Relaxed structures: Fm-3m Rb2S(111) on Fd-3m CoAl2O4(111)

2 cells of Rb2S(111) on 2 of CoAl2O4(111), with [10-1] along [10-1]; the film is strained by +4.5% and +4.5% in the plane and −3.8% along its normal. The learned potential PET-MAD placed the film on the substrate, for up to three pairs of terminations. DFT then relaxed up to 6 Å on each side of the interface, with the rest of the substrate held and the rest of the film rigid, and the same atoms of each slab alone.

The interface (32 Al, 16 Co, 64 O, 20 Rb and 10 S atoms), relaxed in r2SCAN+rVV10:
142
Lattice="5.7049 0 0 0 9.8811 0 0 0 53.76" pbc="T T F"
O 3.497 2.954 6.822
Co 3.977 4.38 7.934
Al 2.922 1.982 8.091
Co 0.014 0.036 8.768
O 1.588 1.062 8.951
O 4.103 0.99 9.083
O 4.412 5.747 9.143
O 0.009 8.125 9.175
O 2.784 8.288 9.249
O 5.609 3.371 9.347
O 2.813 3.254 9.361
Al 4.222 7.389 9.966
Al 2.874 0.005 10.199
Al 1.354 2.588 10.243
Al 4.23 2.523 10.347
Al 1.383 7.635 10.255
Al 5.468 4.9 10.351
O 0.082 6.554 11.086
O 2.8 1.614 11.197
O 5.681 1.839 11.346
O 2.814 6.805 11.267
O 4.119 8.982 11.31
O 1.177 4.081 11.38
O 1.576 9.065 11.371
O 4.347 4.019 11.496
Co 5.654 0.018 12.011
Co 2.751 5.017 11.981
Al 2.88 8.249 12.536
Al 5.691 3.296 12.609
Co 2.846 1.641 13.142
Co 0.005 6.59 13.096
O 1.263 2.565 13.798
O 4.442 2.565 13.798
O 0 4.752 13.798
O 1.59 7.505 13.798
O 4.115 7.505 13.798
O 2.852 9.692 13.798
O 0 0 13.932
O 2.852 4.941 13.932
Al 0 1.647 14.896
Al 1.426 4.117 14.896
Al 4.279 4.117 14.896
Al 2.852 6.587 14.896
Al 1.426 9.058 14.896
Al 4.279 9.058 14.896
O 0 3.294 15.86
O 2.852 8.234 15.86
O 1.263 0.729 15.994
O 4.442 0.729 15.994
O 2.852 3.482 15.994
O 1.59 5.67 15.994
O 4.115 5.67 15.994
O 0 8.423 15.994
Co 2.852 1.647 16.643
Co 0 6.587 16.643
Al 0 0 17.225
Al 2.852 4.941 17.225
Co 0 3.294 17.807
Co 2.852 8.234 17.807
O 0 1.458 18.456
O 1.59 4.212 18.456
O 4.115 4.212 18.456
O 2.852 6.399 18.456
O 1.263 9.152 18.456
O 4.442 9.152 18.456
O 2.852 1.647 18.59
O 0 6.587 18.59
Al 1.426 0.823 19.554
Al 4.279 0.823 19.554
Al 2.852 3.294 19.554
Al 1.426 5.764 19.554
Al 4.279 5.764 19.554
Al 0 8.234 19.554
O 0 0 20.518
O 2.852 4.941 20.518
O 2.852 0.189 20.652
O 1.59 2.376 20.652
O 4.115 2.376 20.652
O 0 5.129 20.652
O 1.263 7.316 20.652
O 4.442 7.316 20.652
Co 5.704 3.296 21.329
Co 2.859 8.237 21.354
Al 2.839 1.65 21.866
Al 0.013 6.579 21.884
Co 2.795 4.908 22.454
Co 5.613 9.825 22.468
O 1.494 0.957 23.019
O 4.435 5.757 23.036
O 4.043 0.872 23.137
O 2.842 3.087 23.116
O 1.251 5.86 23.108
O 5.638 8.009 23.134
O 5.679 3.275 23.298
O 2.908 8.289 23.369
Al 2.594 0.062 24.154
Al 4.217 2.4 24.246
Al 1.429 2.466 24.199
Al 0.006 4.936 24.21
Al 4.202 7.174 24.152
Al 1.378 7.412 24.365
O 5.626 6.551 25.142
O 2.793 1.588 25.173
O 2.845 6.69 25.242
O 1.427 9.055 25.227
O 5.698 1.746 25.301
O 1.297 4.03 25.345
O 4.399 3.988 25.378
Co 2.872 5.049 26.223
Al 0.021 3.235 26.355
Co 0.422 0.178 26.455
Rb 0.068 6.603 27.669
Rb 2.965 2.022 27.987
O 0.096 2.94 27.969
S 5.696 9.629 28.533
S 2.918 5.298 28.552
Rb 2.858 8.403 29.424
Rb 0.065 4.312 29.982
Rb 0.048 0.349 31.807
Rb 2.913 5.277 32.005
S 0.053 3.593 33.028
S 2.906 8.534 33.028
Rb 2.903 1.945 34.038
Rb 0.051 6.886 34.038
Rb 0.054 3.59 36.303
Rb 2.906 8.531 36.303
S 2.906 1.946 37.312
S 0.053 6.887 37.312
Rb 0.051 0.298 38.323
Rb 2.903 5.239 38.323
Rb 2.906 1.944 40.587
Rb 0.054 6.884 40.587
S 0.053 0.299 41.596
S 2.906 5.24 41.596
Rb 0.051 3.592 42.607
Rb 2.903 8.533 42.607
Rb 0.057 0.297 44.877
Rb 2.909 5.237 44.877
S 0.055 3.591 45.918
S 2.908 8.532 45.918
Rb 2.903 1.946 46.939
Rb 0.051 6.886 46.939

The strained slab of Fm-3m Rb2S(111) alone (20 Rb and 10 S atoms), relaxed in r2SCAN+rVV10:
30
Lattice="5.7049 0 0 0 9.8811 0 0 0 33.6" pbc="T T F"
Rb 2.909 1.944 7.191
Rb 0.056 6.886 7.193
S 0.052 0.299 8.212
S 2.91 5.234 8.214
Rb 0.06 3.598 9.23
Rb 2.908 8.545 9.234
Rb 0.056 0.311 11.523
Rb 2.908 5.25 11.529
S 0.056 3.605 12.497
S 2.908 8.546 12.497
Rb 2.906 1.957 13.508
Rb 0.054 6.898 13.508
Rb 0.057 3.603 15.773
Rb 2.909 8.543 15.773
S 2.908 1.958 16.782
S 0.056 6.899 16.782
Rb 0.054 0.31 17.793
Rb 2.906 5.251 17.793
Rb 2.909 1.956 20.057
Rb 0.057 6.896 20.057
S 0.056 0.311 21.066
S 2.908 5.252 21.066
Rb 0.054 3.604 22.077
Rb 2.906 8.545 22.077
Rb 0.06 0.309 24.346
Rb 2.912 5.249 24.346
S 0.058 3.603 25.388
S 2.911 8.544 25.388
Rb 2.906 1.958 26.409
Rb 0.054 6.898 26.409

The interface (32 Al, 16 Co, 64 O, 20 Rb and 10 S atoms), relaxed in r2SCAN+rVV10:
142
Lattice="5.7049 0 0 0 9.8811 0 0 0 53.76" pbc="T T F"
O 0.634 7.899 6.817
Co 1.117 9.325 7.93
Al 0.065 6.923 8.087
Co 2.865 4.976 8.766
O 4.44 6 8.946
O 1.556 0.803 9.143
O 1.248 5.93 9.077
O 2.86 3.181 9.168
O 5.634 3.349 9.248
O 2.756 8.313 9.342
O 5.665 8.195 9.357
Al 1.367 2.448 9.961
Al 0.02 4.945 10.196
Al 4.205 7.527 10.238
Al 4.235 2.695 10.253
Al 1.376 7.465 10.342
Al 2.613 9.84 10.348
O 2.935 1.612 11.081
O 5.653 6.555 11.192
O 5.666 1.865 11.266
O 1.264 4.042 11.307
O 2.826 6.78 11.343
O 4.428 4.125 11.368
O 4.032 9.019 11.374
O 1.494 8.958 11.492
Co 5.603 0.077 11.976
Co 2.801 4.958 12.007
Al 0.027 3.308 12.533
Al 2.839 8.237 12.606
Co 2.858 1.649 13.091
Co 5.698 6.581 13.138
O 1.263 2.565 13.793
O 4.442 2.565 13.793
O 0 4.752 13.793
O 1.59 7.505 13.793
O 4.115 7.505 13.793
O 2.852 9.692 13.793
O 0 0 13.927
O 2.852 4.941 13.927
Al 0 1.647 14.891
Al 1.426 4.117 14.891
Al 4.279 4.117 14.891
Al 2.852 6.587 14.891
Al 1.426 9.058 14.891
Al 4.279 9.058 14.891
O 0 3.294 15.855
O 2.852 8.234 15.855
O 1.263 0.729 15.989
O 4.442 0.729 15.989
O 2.852 3.482 15.989
O 1.59 5.67 15.989
O 4.115 5.67 15.989
O 0 8.423 15.989
Co 2.852 1.647 16.638
Co 0 6.587 16.638
Al 0 0 17.22
Al 2.852 4.941 17.22
Co 0 3.294 17.802
Co 2.852 8.234 17.802
O 0 1.458 18.451
O 1.59 4.212 18.451
O 4.115 4.212 18.451
O 2.852 6.399 18.451
O 1.263 9.152 18.451
O 4.442 9.152 18.451
O 2.852 1.647 18.585
O 0 6.587 18.585
Al 1.426 0.823 19.549
Al 4.279 0.823 19.549
Al 2.852 3.294 19.549
Al 1.426 5.764 19.549
Al 4.279 5.764 19.549
Al 0 8.234 19.549
O 0 0 20.513
O 2.852 4.941 20.513
O 2.852 0.189 20.647
O 1.59 2.376 20.647
O 4.115 2.376 20.647
O 0 5.129 20.647
O 1.263 7.316 20.647
O 4.442 7.316 20.647
Co 2.852 8.237 21.328
Co 0.007 3.296 21.351
Al 2.864 1.637 21.883
Al 5.69 6.59 21.864
Co 2.763 4.883 22.465
Co 5.643 9.846 22.451
O 1.578 0.814 23.038
O 4.348 5.893 23.021
O 4.1 0.915 23.114
O 2.782 3.067 23.138
O 1.19 5.808 23.135
O 5.691 8.025 23.118
O 2.824 8.212 23.3
O 0.052 3.346 23.368
Al 1.345 2.231 24.155
Al 5.448 5 24.157
Al 1.362 7.336 24.247
Al 4.279 7.402 24.202
Al 2.853 9.872 24.215
Al 4.228 2.469 24.368
O 2.771 1.61 25.146
O 5.693 1.748 25.248
O 4.281 4.113 25.233
O 5.644 6.525 25.176
O 2.842 6.683 25.304
O 1.54 8.92 25.385
O 4.145 8.967 25.352
Co 0.015 0.104 26.228
Al 2.871 8.17 26.36
Co 3.264 5.111 26.459
Rb 2.912 1.641 27.678
Rb 0.126 6.954 27.984
O 2.94 7.867 27.972
S 2.809 4.673 28.532
S 0.059 0.342 28.561
Rb 5.672 3.449 29.44
Rb 2.908 9.205 30.003
Rb 2.868 5.23 31.821
Rb 0.034 0.287 32.02
S 0.012 3.532 33.042
S 2.864 8.473 33.042
Rb 2.862 1.884 34.053
Rb 0.01 6.825 34.053
Rb 0.013 3.53 36.318
Rb 2.865 8.47 36.318
S 2.864 1.885 37.327
S 0.012 6.826 37.327
Rb 0.01 0.237 38.337
Rb 2.862 5.178 38.337
Rb 2.865 1.883 40.602
Rb 0.013 6.823 40.602
S 0.012 0.238 41.611
S 2.864 5.179 41.611
Rb 0.01 3.531 42.622
Rb 2.862 8.472 42.622
Rb 0.016 0.236 44.891
Rb 2.868 5.177 44.891
S 0.014 3.53 45.933
S 2.867 8.471 45.933
Rb 2.862 1.885 46.954
Rb 0.01 6.825 46.954
